Relaxed structures from a DFT study of cyclo[CH2CHCHCHCHCHCHCH] adsorbed on Si-terminated PtSi(011) (axes b < a < c)

They can include metastable forms and reference structures, such as a clean host or a free molecule. Learned potentials proposed many of the starting structures, and made any amorphous part.

A slab (C8H9Pt48Si48), relaxed in rev-vdW-DF2 with the first 48 atoms held:
113
Lattice="13.2958 0 0 -5.9615 11.8844 0 0 0 25" pbc="T T F"
Si 6.135 1.099 6
Si 12.101 1.52 6
Si 1.321 4.07 6
Si 7.286 4.491 6
Si -3.494 7.041 6
Si 2.472 7.462 6
Si 4.988 10.012 6
Si -2.342 10.433 6
Pt 3.877 0.831 6.859
Pt 8.06 2.352 6.859
Pt -0.938 3.802 6.859
Pt 3.245 5.323 6.859
Pt 7.544 6.773 6.859
Pt -1.569 8.294 6.859
Pt 2.729 9.744 6.859
Pt 6.912 11.265 6.859
Pt 10.164 0.376 7.21
Pt 1.167 1.826 7.21
Pt 5.35 3.347 7.21
Pt 9.648 4.797 7.21
Pt 0.535 6.318 7.21
Pt 4.834 7.768 7.21
Pt -4.279 9.289 7.21
Pt 0.019 10.739 7.21
Si 7.906 0.108 8.069
Si 10.422 2.658 8.069
Si 3.091 3.079 8.069
Si 5.607 5.629 8.069
Si -1.723 6.051 8.069
Si 0.793 8.601 8.069
Si 6.758 9.022 8.069
Si -4.021 11.572 8.069
Si 4.608 0.151 9.099
Si 7.124 2.701 9.099
Si -0.206 3.122 9.099
Si 2.31 5.672 9.099
Si 8.275 6.093 9.099
Si -2.505 8.643 9.099
Si 3.461 9.065 9.099
Si 5.977 11.615 9.099
Pt 0.567 0.984 9.958
Pt 4.866 2.433 9.958
Pt 9.049 3.955 9.958
Pt 0.051 5.405 9.958
Pt 4.234 6.926 9.958
Pt 8.533 8.376 9.958
Pt -0.58 9.897 9.958
Pt 3.719 11.347 9.958
Pt 2.127 3.46 10.24
Pt 6.956 0.47 10.264
Pt 11.173 1.965 10.258
Pt 6.36 4.931 10.284
Pt -2.678 6.417 10.266
Pt 1.547 7.91 10.264
Pt 5.804 9.385 10.268
Pt -3.274 10.871 10.255
Si 2.866 1.302 11.033
Si 8.945 1.637 11.128
Si -1.979 4.271 11.119
Si 4.126 4.62 11.117
Si 6.511 7.242 11.125
Si -0.684 7.575 11.119
Si 1.703 10.21 11.12
Si 7.788 10.547 11.12
Si -0.455 1.222 12.305
Si 5.558 1.633 12.284
Si 8.028 4.188 12.299
Si 0.71 4.617 12.279
Si 3.246 7.167 12.291
Si 9.187 7.58 12.292
Si -1.561 10.098 12.276
Si 4.397 10.562 12.295
Pt 1.553 2.413 12.945
Pt 10.014 5.399 13.046
Pt 0.915 6.918 13.039
Pt 5.222 8.385 13.047
Pt 0.411 11.324 13.047
Pt 3.609 0.39 13.09
Pt 10.535 0.978 13.06
Pt 5.691 3.911 13.118
Pt -3.908 9.875 13.07
Pt 7.84 1.897 13.216
Pt -1.25 3.404 13.197
Pt 3.022 4.875 13.196
Pt 7.231 6.35 13.203
Pt -1.794 7.837 13.203
Pt 2.439 9.331 13.198
Pt 6.724 10.826 13.24
Si 1.387 0.209 14.071
Si 3.727 2.655 14.09
Si 9.766 3.154 14.172
Si -0.994 5.689 14.168
Si 4.955 6.125 14.161
Si 7.491 8.644 14.174
Si 0.16 9.065 14.173
Si 2.668 11.619 14.179
C 1.52 0.51 16.016
C 3.568 2.338 16.046
H 3.605 0.227 16.259
H 12.704 0.448 16.283
C 0.249 1.152 16.319
H 4.629 2.254 16.338
H -4.505 11.341 16.347
C 3.083 3.655 16.433
C 2.885 1.031 16.491
H 3.885 4.4 16.491
C -0.14 2.454 16.565
H -1.224 2.547 16.686
C 0.514 3.692 16.739
C 1.826 4.19 16.674
H 1.866 5.267 16.872
H -0.199 4.482 16.997
H 2.82 1.091 17.595

A slab (C8H9Pt48Si48), relaxed in rev-vdW-DF2 with the first 48 atoms held:
113
Lattice="13.2958 0 0 -5.9615 11.8844 0 0 0 25" pbc="T T F"
Si 6.135 1.099 6
Si 12.101 1.52 6
Si 1.321 4.07 6
Si 7.286 4.491 6
Si -3.494 7.041 6
Si 2.472 7.462 6
Si 4.988 10.012 6
Si -2.342 10.433 6
Pt 3.877 0.831 6.859
Pt 8.06 2.352 6.859
Pt -0.938 3.802 6.859
Pt 3.245 5.323 6.859
Pt 7.544 6.773 6.859
Pt -1.569 8.294 6.859
Pt 2.729 9.744 6.859
Pt 6.912 11.265 6.859
Pt 10.164 0.376 7.21
Pt 1.167 1.826 7.21
Pt 5.35 3.347 7.21
Pt 9.648 4.797 7.21
Pt 0.535 6.318 7.21
Pt 4.834 7.768 7.21
Pt -4.279 9.289 7.21
Pt 0.019 10.739 7.21
Si 7.906 0.108 8.069
Si 10.422 2.658 8.069
Si 3.091 3.079 8.069
Si 5.607 5.629 8.069
Si -1.723 6.051 8.069
Si 0.793 8.601 8.069
Si 6.758 9.022 8.069
Si -4.021 11.572 8.069
Si 4.608 0.151 9.099
Si 7.124 2.701 9.099
Si -0.206 3.122 9.099
Si 2.31 5.672 9.099
Si 8.275 6.093 9.099
Si -2.505 8.643 9.099
Si 3.461 9.065 9.099
Si 5.977 11.615 9.099
Pt 0.567 0.984 9.958
Pt 4.866 2.433 9.958
Pt 9.049 3.955 9.958
Pt 0.051 5.405 9.958
Pt 4.234 6.926 9.958
Pt 8.533 8.376 9.958
Pt -0.58 9.897 9.958
Pt 3.719 11.347 9.958
Pt 6.949 0.476 10.247
Pt 11.171 1.97 10.261
Pt 2.146 3.431 10.257
Pt 6.365 4.94 10.266
Pt -2.68 6.414 10.262
Pt 1.541 7.913 10.263
Pt 5.797 9.383 10.258
Pt -3.266 10.882 10.263
Si 8.938 1.64 11.119
Si -1.98 4.274 11.124
Si 4.126 4.618 11.101
Si 6.508 7.245 11.122
Si -0.695 7.587 11.118
Si 1.695 10.217 11.109
Si 7.778 10.564 11.092
Si 2.893 1.279 11.164
Si -0.46 1.25 12.284
Si 5.5 1.643 12.321
Si 8.029 4.198 12.291
Si 0.696 4.618 12.276
Si 3.228 7.18 12.277
Si 9.166 7.579 12.291
Si -1.62 10.147 12.281
Si 4.364 10.574 12.285
Pt 1.544 2.428 12.99
Pt 5.692 3.947 13.05
Pt 10.005 5.408 13.047
Pt 0.898 6.929 13.028
Pt 5.194 8.394 13.033
Pt -3.956 9.896 13.016
Pt 0.383 11.339 12.99
Pt 10.526 0.991 13.055
Pt 7.823 1.901 13.195
Pt -1.257 3.414 13.213
Pt 3.001 4.895 13.17
Pt 7.211 6.363 13.209
Pt -1.828 7.855 13.19
Pt 2.417 9.345 13.194
Pt 6.677 10.836 13.191
Pt 3.588 0.425 13.406
Si 1.266 0.228 14.093
Si 7.454 8.663 14.14
Si 0.142 9.062 14.131
Si 3.765 2.775 14.162
Si 9.754 3.151 14.169
Si -1.014 5.713 14.163
Si 4.929 6.127 14.157
Si 2.648 11.635 14.165
H -1.648 10.552 15.316
C -2.065 11.544 15.535
C 1.385 0.33 16.023
C 3.824 2.753 16.117
H -3.683 10.284 16.142
C 4.931 0.468 16.192
C -3.367 11.326 16.331
C 1.398 1.761 16.427
H 4.181 3.76 16.381
H -5.482 11.744 16.437
H -0.092 11.83 16.416
C 4.871 1.774 16.518
C 2.365 2.709 16.474
H 0.401 2.138 16.681
H 1.991 3.705 16.733
H 5.752 2.221 16.989
H -3.138 11.405 17.409

A slab (C8H9Pt48Si48), relaxed in rev-vdW-DF2 with the first 48 atoms held:
113
Lattice="13.2958 0 0 -5.9615 11.8844 0 0 0 25" pbc="T T F"
Si 6.135 1.099 6
Si 12.101 1.52 6
Si 1.321 4.07 6
Si 7.286 4.491 6
Si -3.494 7.041 6
Si 2.472 7.462 6
Si 4.988 10.012 6
Si -2.342 10.433 6
Pt 3.877 0.831 6.859
Pt 8.06 2.352 6.859
Pt -0.938 3.802 6.859
Pt 3.245 5.323 6.859
Pt 7.544 6.773 6.859
Pt -1.569 8.294 6.859
Pt 2.729 9.744 6.859
Pt 6.912 11.265 6.859
Pt 10.164 0.376 7.21
Pt 1.167 1.826 7.21
Pt 5.35 3.347 7.21
Pt 9.648 4.797 7.21
Pt 0.535 6.318 7.21
Pt 4.834 7.768 7.21
Pt -4.279 9.289 7.21
Pt 0.019 10.739 7.21
Si 7.906 0.108 8.069
Si 10.422 2.658 8.069
Si 3.091 3.079 8.069
Si 5.607 5.629 8.069
Si -1.723 6.051 8.069
Si 0.793 8.601 8.069
Si 6.758 9.022 8.069
Si -4.021 11.572 8.069
Si 4.608 0.151 9.099
Si 7.124 2.701 9.099
Si -0.206 3.122 9.099
Si 2.31 5.672 9.099
Si 8.275 6.093 9.099
Si -2.505 8.643 9.099
Si 3.461 9.065 9.099
Si 5.977 11.615 9.099
Pt 0.567 0.984 9.958
Pt 4.866 2.433 9.958
Pt 9.049 3.955 9.958
Pt 0.051 5.405 9.958
Pt 4.234 6.926 9.958
Pt 8.533 8.376 9.958
Pt -0.58 9.897 9.958
Pt 3.719 11.347 9.958
Pt 11.163 1.961 10.246
Pt 2.144 3.454 10.195
Pt 6.943 0.469 10.25
Pt 6.371 4.93 10.29
Pt -2.683 6.428 10.296
Pt 1.535 7.916 10.259
Pt 5.816 9.385 10.275
Pt -3.265 10.863 10.277
Si 2.897 1.279 11.044
Si 8.925 1.641 11.112
Si -1.998 4.272 11.109
Si 4.131 4.623 11.098
Si 6.53 7.241 11.128
Si -0.703 7.603 11.136
Si 1.691 10.22 11.119
Si 7.81 10.53 11.153
Si 0.705 4.625 12.221
Si -0.472 1.185 12.251
Si 5.499 1.642 12.313
Si 8.052 4.207 12.311
Si 3.267 7.205 12.273
Si 9.252 7.582 12.335
Si -1.601 10.1 12.317
Si 4.384 10.553 12.288
Pt 1.547 2.436 12.799
Pt 10.497 0.969 13.013
Pt 0.93 6.917 13.015
Pt 5.247 8.402 13.037
Pt 0.369 11.338 13.04
Pt -1.25 3.356 13.142
Pt 5.668 3.929 13.13
Pt 3.009 4.911 13.147
Pt -3.922 9.886 13.138
Pt 3.546 0.424 13.191
Pt 7.798 1.901 13.188
Pt 10.072 5.371 13.161
Pt 7.28 6.354 13.201
Pt 2.418 9.332 13.191
Pt -1.738 7.821 13.284
Pt 6.705 10.843 13.251
Si 1.279 0.342 14.125
Si 3.644 2.708 14.1
Si 9.716 3.131 14.148
Si 4.995 6.154 14.138
Si -0.829 5.591 14.161
Si 7.491 8.658 14.187
Si 0.173 9.081 14.184
Si 2.64 11.625 14.165
C 0.956 1.189 15.883
H 12.122 1.365 15.899
C -0.287 2.012 15.888
C -0.638 3.333 15.9
C -0.012 4.693 15.86
C 3.091 2.892 15.955
H -1.722 3.447 16.04
C 2.614 4.315 16.034
C 1.433 4.999 15.967
H 1.58 6.081 16.07
H 3.459 4.995 16.194
H 0.699 0.301 16.493
C 2.249 1.737 16.528
H 4.033 2.867 16.532
H 2.934 0.878 16.624
H -0.517 5.307 16.631
H 1.976 2.033 17.559

A slab (C8H9Pt48Si48), relaxed in rev-vdW-DF2 with the first 48 atoms held:
113
Lattice="13.2958 0 0 -5.9615 11.8844 0 0 0 25" pbc="T T F"
Si 6.135 1.099 6
Si 12.101 1.52 6
Si 1.321 4.07 6
Si 7.286 4.491 6
Si -3.494 7.041 6
Si 2.472 7.462 6
Si 4.988 10.012 6
Si -2.342 10.433 6
Pt 3.877 0.831 6.859
Pt 8.06 2.352 6.859
Pt -0.938 3.802 6.859
Pt 3.245 5.323 6.859
Pt 7.544 6.773 6.859
Pt -1.569 8.294 6.859
Pt 2.729 9.744 6.859
Pt 6.912 11.265 6.859
Pt 10.164 0.376 7.21
Pt 1.167 1.826 7.21
Pt 5.35 3.347 7.21
Pt 9.648 4.797 7.21
Pt 0.535 6.318 7.21
Pt 4.834 7.768 7.21
Pt -4.279 9.289 7.21
Pt 0.019 10.739 7.21
Si 7.906 0.108 8.069
Si 10.422 2.658 8.069
Si 3.091 3.079 8.069
Si 5.607 5.629 8.069
Si -1.723 6.051 8.069
Si 0.793 8.601 8.069
Si 6.758 9.022 8.069
Si -4.021 11.572 8.069
Si 4.608 0.151 9.099
Si 7.124 2.701 9.099
Si -0.206 3.122 9.099
Si 2.31 5.672 9.099
Si 8.275 6.093 9.099
Si -2.505 8.643 9.099
Si 3.461 9.065 9.099
Si 5.977 11.615 9.099
Pt 0.567 0.984 9.958
Pt 4.866 2.433 9.958
Pt 9.049 3.955 9.958
Pt 0.051 5.405 9.958
Pt 4.234 6.926 9.958
Pt 8.533 8.376 9.958
Pt -0.58 9.897 9.958
Pt 3.719 11.347 9.958
Pt 6.95 0.476 10.253
Pt 11.174 1.969 10.261
Pt 2.138 3.441 10.259
Pt 6.361 4.941 10.261
Pt -2.678 6.415 10.265
Pt 1.544 7.913 10.267
Pt 5.797 9.381 10.256
Pt -3.264 10.88 10.271
Si 2.878 1.291 11.126
Si 8.941 1.64 11.122
Si -1.975 4.273 11.125
Si 4.119 4.625 11.111
Si 6.506 7.243 11.125
Si -0.689 7.583 11.124
Si 1.695 10.218 11.115
Si 7.783 10.553 11.082
Si -0.445 1.246 12.288
Si 5.513 1.646 12.294
Si 8.039 4.195 12.288
Si 0.715 4.622 12.278
Si 3.227 7.182 12.287
Si 9.173 7.568 12.291
Si -1.602 10.133 12.289
Si 4.359 10.572 12.284
Pt 1.562 2.432 13.026
Pt 5.696 3.957 13.038
Pt 10.021 5.398 13.046
Pt 0.898 6.929 13.048
Pt 5.198 8.39 13.033
Pt -3.944 9.877 13.042
Pt 0.386 11.343 13.008
Pt 10.534 0.99 13.055
Pt 7.825 1.904 13.203
Pt -1.235 3.409 13.21
Pt 3.015 4.912 13.207
Pt 7.219 6.355 13.204
Pt -1.818 7.85 13.196
Pt 2.412 9.347 13.202
Pt 6.678 10.817 13.164
Pt 3.583 0.403 13.3
Si 1.279 0.183 14.052
Si 3.787 2.771 14.111
Si 9.768 3.145 14.166
Si -1.003 5.706 14.174
Si 4.946 6.142 14.178
Si 7.463 8.651 14.153
Si 0.133 9.082 14.163
Si 2.65 11.637 14.168
C 3.851 0.518 15.556
H 5.366 2.012 15.743
H -1.231 11.752 15.654
C 4.264 1.975 15.805
C 1.273 0.337 15.975
H -0.341 1.772 16.076
C 0.72 1.666 16.337
H -3.188 10.736 16.316
H -5.395 11.449 16.33
C -3.261 11.834 16.381
C 1.269 2.743 16.945
C 3.836 2.74 17.006
H 0.561 3.558 17.139
H 2.861 0.223 17.443
C 2.597 3.034 17.462
H 4.663 3.196 17.56
H 2.576 3.706 18.328

A slab (C8H9Pt48Si48), relaxed in rev-vdW-DF2 with the first 48 atoms held:
113
Lattice="13.2958 0 0 -5.9615 11.8844 0 0 0 25" pbc="T T F"
Si 6.135 1.099 6
Si 12.101 1.52 6
Si 1.321 4.07 6
Si 7.286 4.491 6
Si -3.494 7.041 6
Si 2.472 7.462 6
Si 4.988 10.012 6
Si -2.342 10.433 6
Pt 3.877 0.831 6.859
Pt 8.06 2.352 6.859
Pt -0.938 3.802 6.859
Pt 3.245 5.323 6.859
Pt 7.544 6.773 6.859
Pt -1.569 8.294 6.859
Pt 2.729 9.744 6.859
Pt 6.912 11.265 6.859
Pt 10.164 0.376 7.21
Pt 1.167 1.826 7.21
Pt 5.35 3.347 7.21
Pt 9.648 4.797 7.21
Pt 0.535 6.318 7.21
Pt 4.834 7.768 7.21
Pt -4.279 9.289 7.21
Pt 0.019 10.739 7.21
Si 7.906 0.108 8.069
Si 10.422 2.658 8.069
Si 3.091 3.079 8.069
Si 5.607 5.629 8.069
Si -1.723 6.051 8.069
Si 0.793 8.601 8.069
Si 6.758 9.022 8.069
Si -4.021 11.572 8.069
Si 4.608 0.151 9.099
Si 7.124 2.701 9.099
Si -0.206 3.122 9.099
Si 2.31 5.672 9.099
Si 8.275 6.093 9.099
Si -2.505 8.643 9.099
Si 3.461 9.065 9.099
Si 5.977 11.615 9.099
Pt 0.567 0.984 9.958
Pt 4.866 2.433 9.958
Pt 9.049 3.955 9.958
Pt 0.051 5.405 9.958
Pt 4.234 6.926 9.958
Pt 8.533 8.376 9.958
Pt -0.58 9.897 9.958
Pt 3.719 11.347 9.958
Pt 2.136 3.447 10.246
Pt 6.947 0.468 10.255
Pt 11.178 1.957 10.259
Pt 6.36 4.94 10.259
Pt -2.675 6.411 10.256
Pt 1.547 7.91 10.272
Pt 5.803 9.386 10.263
Pt -3.273 10.883 10.265
Si 2.847 1.302 11.107
Si 8.934 1.642 11.093
Si -1.938 4.253 11.129
Si 4.126 4.611 11.12
Si 6.504 7.243 11.122
Si -0.692 7.593 11.112
Si 1.693 10.214 11.127
Si 7.788 10.558 11.12
Si -0.476 1.226 12.293
Si 5.515 1.661 12.286
Si 8.039 4.21 12.298
Si 0.703 4.625 12.292
Si 3.216 7.166 12.293
Si 9.189 7.595 12.274
Si -1.583 10.156 12.28
Si 4.355 10.553 12.295
Pt 1.532 2.419 12.973
Pt 10.034 5.406 12.997
Pt 5.199 8.374 13.04
Pt -3.917 9.904 13.036
Pt 0.385 11.364 13.033
Pt 10.491 0.981 13.063
Pt 5.72 3.964 13.051
Pt 0.879 6.92 13.072
Pt 3.566 0.433 13.195
Pt 7.831 1.914 13.174
Pt 3.011 4.87 13.202
Pt 7.239 6.382 13.207
Pt -1.806 7.89 13.195
Pt 2.402 9.329 13.21
Pt 6.657 10.823 13.193
Pt -1.218 3.402 13.32
Si 1.282 0.168 14.137
Si 9.791 3.19 14.115
Si -1.058 5.771 14.127
Si 2.644 11.628 14.139
Si 3.799 2.721 14.164
Si 4.953 6.119 14.164
Si 7.474 8.68 14.162
Si 0.125 9.115 14.181
H 0.489 3.645 15.334
C -0.59 3.61 15.531
C -0.988 5.031 15.921
H 8.322 3.365 16.003
C 9.427 3.409 15.984
C -0.848 2.418 16.357
H 9.371 1.313 16.524
H 0.067 1.833 16.513
C 9.809 4.762 16.514
C -2.293 5.387 16.527
H -0.175 5.504 16.498
C 11.35 1.886 16.932
C 9.9 2.231 16.856
H 8.983 5.313 16.977
H -2.284 6.379 16.993
H 11.53 0.978 17.518
H 9.527 2.403 17.885
